Relaxed structures: I-42d CuAlSe2(110) on Pm-3m PbTiO3(110)

1 cell of CuAlSe2(110) on 2 of PbTiO3(110), with [1-11] along [1-11]; the film is strained by +0.9% and −0.3% in the plane and −0.3% along its normal. The learned potential PET-MAD placed the film on the substrate, for up to three pairs of terminations. DFT then relaxed up to 6 Å on each side of the interface, with the rest of the substrate held and the rest of the film rigid, and the same atoms of each slab alone.

The interface (12 Al, 12 Cu, 42 O, 14 Pb, 24 Se and 14 Ti atoms), relaxed in r2SCAN+rVV10:
118
Lattice="3.9296 5.5573 0 -3.9296 5.5573 0 0 0 56" pbc="T T F"
O -1.952 3.833 6.52
O 1.977 3.833 6.52
Pb 0.018 4.952 6.978
Pb 0.018 10.509 6.978
O 0.009 2.857 7.974
O 0.009 8.415 7.974
Ti -1.95 2.837 8.153
Ti 1.98 2.837 8.153
O -1.956 6.783 9.13
O 1.974 6.783 9.13
O -1.967 4.083 9.426
O 1.962 4.083 9.426
Ti -1.877 5.706 10.629
Ti 2.053 5.706 10.629
Pb 0.045 3.034 10.846
O -0.008 5.512 10.768
Pb 0.044 8.591 10.846
O -0.008 11.069 10.768
O -1.965 4.168 12.088
O 1.965 4.168 12.088
O -1.965 6.947 12.088
O 1.965 6.947 12.088
Pb 0 0 13.477
Ti -1.965 2.779 13.477
O 0 2.779 13.477
Ti 1.965 2.779 13.477
Pb 0 5.557 13.477
O 0 8.336 13.477
O -1.965 4.168 14.867
O 1.965 4.168 14.867
O -1.965 6.947 14.867
O 1.965 6.947 14.867
O 0 0 16.256
Pb 0 2.779 16.256
Ti -1.965 5.557 16.256
O 0 5.557 16.256
Ti 1.965 5.557 16.256
Pb 0 8.336 16.256
O -1.965 4.168 17.645
O 1.965 4.168 17.645
O -1.965 6.947 17.645
O 1.965 6.947 17.645
Pb 0 0 19.035
Ti -1.965 2.779 19.035
O 0 2.779 19.035
Ti 1.965 2.779 19.035
Pb 0 5.557 19.035
O 0 8.336 19.035
O 1.965 4.146 20.376
O -2.006 4.179 20.376
O -1.991 6.947 20.513
O 1.964 6.952 20.476
Pb 0.028 2.906 21.738
O -0.03 5.456 21.74
Pb 0.054 8.499 21.707
Ti -1.896 5.602 21.838
O -0.015 11.012 21.849
Ti 2 5.637 21.87
O -1.951 3.933 22.992
O 1.915 3.956 23.063
O 1.904 6.659 23.371
O -1.962 6.559 23.551
Ti -1.912 2.833 24.422
O -0.013 8.226 24.438
Ti -1.861 8.323 24.383
O -0.043 2.521 24.451
Pb -3.842 5.551 24.814
Pb 0.008 5.391 25.113
O -1.94 4.135 25.747
O 1.859 3.726 26.002
Cu 1.848 8.471 27.342
Se -0.044 1.475 27.503
Al 1.964 2.865 27.52
Se -0.051 7.011 27.497
Se -2.031 4.232 29.408
Al 3.867 5.623 29.444
Cu -0.086 5.653 29.446
Se 1.896 4.265 29.452
Se -0.064 1.462 31.396
Cu 1.904 2.849 31.4
Se -0.055 7.026 31.419
Al 1.906 8.41 31.384
Se -2.015 4.238 33.352
Se 1.899 4.238 33.368
Al -0.058 5.627 33.361
Cu 3.871 5.627 33.361
Se -0.05 1.459 35.334
Al 1.907 2.849 35.326
Se -0.066 7.017 35.318
Cu 1.907 8.406 35.326
Se -2.031 4.238 37.299
Se 1.915 4.238 37.283
Cu -0.058 5.627 37.291
Al 3.871 5.627 37.291
Se -0.066 1.459 39.248
Cu 1.907 2.849 39.256
Se -0.05 7.017 39.264
Al 1.907 8.406 39.256
Se -2.015 4.238 41.214
Se 1.899 4.238 41.23
Al -0.058 5.627 41.222
Cu 3.871 5.627 41.222
Se -0.05 1.459 43.195
Al 1.907 2.849 43.187
Se -0.066 7.017 43.179
Cu 1.907 8.406 43.187
Se -2.026 4.229 45.14
Se 1.926 4.275 45.134
Al -0.025 0.09 45.159
Cu -0.071 5.65 45.224
Se -0.027 1.537 47.063
Se -0.158 7.111 47.135
Al 1.868 8.381 47.115
Cu 1.81 3.214 47.318
Al 0.104 5.127 48.409
Cu -0.13 10.761 48.453
Se -1.969 4.174 49.057
Se 1.939 4.24 49.45

The strained slab of I-42d CuAlSe2(110) alone (12 Al, 12 Cu and 24 Se atoms), relaxed in r2SCAN+rVV10:
48
Lattice="3.9296 5.5573 0 -3.9296 5.5573 0 0 0 35.84" pbc="T T F"
Se -0.035 6.989 6.728
Se -0.012 1.376 7.126
Cu 1.825 7.957 7.722
Al -1.863 7.874 7.796
Cu -0.164 5.967 8.862
Se -2.003 4.289 9.125
Se 1.797 4.313 9.054
Al 3.825 5.586 9.071
Se -0.069 1.423 11.05
Al -2 2.845 11.036
Cu 1.881 2.853 10.97
Se -0.05 7.028 11.051
Se -2.023 4.213 12.998
Se 1.891 4.213 13.014
Al -0.066 5.603 13.006
Cu 3.863 5.603 13.006
Se -0.058 1.435 14.979
Al 1.899 2.824 14.971
Se -0.074 6.992 14.963
Cu 1.898 8.381 14.971
Se -2.039 4.213 16.945
Se 1.907 4.213 16.928
Cu -0.066 5.603 16.936
Al 3.863 5.603 16.936
Se -0.074 1.435 18.894
Cu 1.899 2.824 18.902
Se -0.058 6.992 18.91
Al 1.898 8.381 18.902
Se -2.023 4.213 20.859
Se 1.891 4.213 20.875
Al -0.066 5.603 20.867
Cu 3.863 5.603 20.867
Se -0.058 1.435 22.84
Al 1.899 2.824 22.832
Se -0.074 6.992 22.824
Cu 1.898 8.381 22.832
Al -0.033 0.066 24.804
Se -2.034 4.205 24.785
Se 1.918 4.251 24.779
Cu -0.079 5.625 24.869
Se -0.035 1.512 26.708
Se -0.166 7.086 26.78
Al 1.86 8.356 26.76
Cu 1.802 3.19 26.963
Al 0.096 5.103 28.055
Cu -0.138 10.736 28.098
Se -1.977 4.149 28.702
Se 1.931 4.216 29.096
